Relaxed crystal structures

LiFe2F6 (P42/mnm), relaxed in r2SCAN:
{"group": "P4_2/mnm", "cell": {"a": 4.66, "c": 9.068}, "sites": [["Li", "2a", 0, 0, 0], ["Fe", "4e", 0, 0, 0.3377], ["F", "4f", 0.2941, 0.2941, 0], ["F", "8j", 0.2971, 0.2971, 0.3304]]}

LiV2F6 (P42/mnm), relaxed in r2SCAN:
{"group": "P4_2/mnm", "cell": {"a": 4.659, "c": 9.247}, "sites": [["Li", "2a", 0, 0, 0], ["V", "4e", 0, 0, 0.3325], ["F", "4f", 0.3048, 0.3048, 0], ["F", "8j", 0.301, 0.301, 0.3316]]}

LiFePdF6 (P-31c), relaxed in r2SCAN:
{"group": "P-31c", "cell": {"a": 5.086, "c": 9.284}, "sites": [["Li", "2c", "1/3", "2/3", 0.25], ["Pd", "2b", 0, 0, 0], ["Fe", "2d", "2/3", "1/3", 0.25], ["F", "12i", 0.0109, 0.3553, 0.6351]]}

LiFePdF6 (R3), relaxed in r2SCAN:
{"group": "R3", "cell": {"a": 5.12, "c": 14.668}, "sites": [["Li", "3a", 0, 0, 0.2], ["Pd", "3a", 0, 0, 0.0046], ["Fe", "3a", 0, 0, 0.5078], ["F", "9b", 0.0446, 0.3315, 0.1043], ["F", "9b", 0.9772, 0.6422, 0.9195]]}

LiFe2F6 (R3), relaxed in r2SCAN:
{"group": "R3", "cell": {"a": 5.103, "c": 13.835}, "sites": [["Li", "3a", 0, 0, 0.203], ["Fe", "3a", 0, 0, 0.0021], ["Fe", "3a", 0, 0, 0.5047], ["F", "9b", 0.0429, 0.3171, 0.0958], ["F", "9b", 0.9818, 0.6651, 0.9225]]}

LiFeF4 (P-1), relaxed in r2SCAN:
{"group": "P-1", "cell": {"a": 4.951, "b": 5.456, "c": 7.401, "alpha": 84.88, "beta": 88.93, "gamma": 89.65}, "sites": [["Fe", "1c", 0, 0.5, 0], ["Fe", "1d", 0.5, 0, 0], ["Fe", "1g", 0, 0.5, 0.5], ["Li", "1f", 0.5, 0, 0.5], ["Li", "2i", -0.0077, 0.0827, 0.313], ["F", "2i", 0.1293, 0.4921, 0.243], ["F", "2i", 0.3447, 0.9982, 0.2337], ["F", "2i", 0.8176, 0.1866, 0.075], ["F", "2i", 0.6926, 0.6924, 0.0668], ["F", "2i", 0.7178, 0.3013, 0.4284], ["F", "2i", 0.8238, 0.8155, 0.4451]]}

LiFeF4 (P-1), relaxed in r2SCAN:
{"group": "P-1", "cell": {"a": 4.99, "b": 4.999, "c": 9.298, "alpha": 84.55, "beta": 100.42, "gamma": 119.71}, "sites": [["Fe", "1a", 0, 0, 0], ["Fe", "2i", 0.7481, 0.335, 0.2442], ["Li", "1f", 0.5, 0, 0.5], ["Li", "2i", 0.1798, 0.3202, 0.4997], ["F", "2i", 0.372, 0.0415, 0.1254], ["F", "2i", 0.9944, 0.2873, 0.1224], ["F", "2i", 0.7451, 0.6659, 0.1211], ["F", "2i", 0.0947, 0.6318, 0.3735], ["F", "2i", 0.4917, 0.3372, 0.3814], ["F", "2i", 0.7907, 0.0283, 0.3824]]}

LiAgFeF6 (C2/c), relaxed in r2SCAN:
{"group": "C2/c", "cell": {"a": 5.053, "b": 8.968, "c": 9.6, "beta": 87.75}, "sites": [["Li", "4e", 0, 0.3177, 0.25], ["Ag", "4a", 0, 0, 0], ["Fe", "4e", 0, 0.652, 0.25], ["F", "8f", 0.1873, 0.2048, 0.6431], ["F", "8f", 0.1948, 0.8491, 0.6336], ["F", "8f", 0.6584, 1.0101, 0.6393]]}

LiFePdF6 (P-31c), relaxed in r2SCAN:
{"group": "P-31c", "cell": {"a": 5.09, "c": 9.033}, "sites": [["Li", "2c", "1/3", "2/3", 0.25], ["Fe", "2b", 0, 0, 0], ["Pd", "2d", "2/3", "1/3", 0.25], ["F", "12i", 0.9788, 0.3032, 0.6226]]}

LiFeF4 (P-1), relaxed in r2SCAN+U:
{"group": "P-1", "cell": {"a": 4.949, "b": 5.468, "c": 7.411, "alpha": 84.84, "beta": 88.9, "gamma": 89.68}, "sites": [["Fe", "1c", 0, 0.5, 0], ["Fe", "1d", 0.5, 0, 0], ["Fe", "1g", 0, 0.5, 0.5], ["Li", "1f", 0.5, 0, 0.5], ["Li", "2i", -0.008, 0.0819, 0.3136], ["F", "2i", 0.1306, 0.4922, 0.243], ["F", "2i", 0.3434, 0.9984, 0.2339], ["F", "2i", 0.8185, 0.186, 0.0754], ["F", "2i", 0.6917, 0.6918, 0.0675], ["F", "2i", 0.7184, 0.2998, 0.4277], ["F", "2i", 0.8234, 0.815, 0.4449]]}

LiFeF4 (P21/c), relaxed in r2SCAN:
{"group": "P2_1/c", "cell": {"a": 5.509, "b": 4.652, "c": 5.587, "beta": 114.64}, "sites": [["Fe", "2a", 0, 0, 0], ["Li", "2d", 0.5, 0, 0.5], ["F", "4e", 0.8557, 0.2849, 0.1665], ["F", "4e", 0.3282, 0.1951, 0.1391]]}

LiFeF4 (P2/c), relaxed in r2SCAN:
{"group": "P2/c", "cell": {"a": 5.54, "b": 5.517, "c": 5.372, "beta": 120.21}, "sites": [["Fe", "2e", 0, 0.148, 0.25], ["Li", "2f", 0.5, 0.6016, 0.25], ["F", "4g", 0.203, 0.1149, 0.6755], ["F", "4g", 0.278, 0.3722, 0.32]]}

LiFeF4 (Pnc2), relaxed in r2SCAN:
{"group": "Pnc2", "cell": {"a": 4.967, "b": 4.598, "c": 5.593}, "sites": [["Fe", "2a", 0, 0, 0.17], ["Li", "2b", 0.5, 0, 0.8519], ["F", "4c", 0.1584, 0.2611, 0.4038], ["F", "4c", 0.6848, 0.222, 0.1391]]}
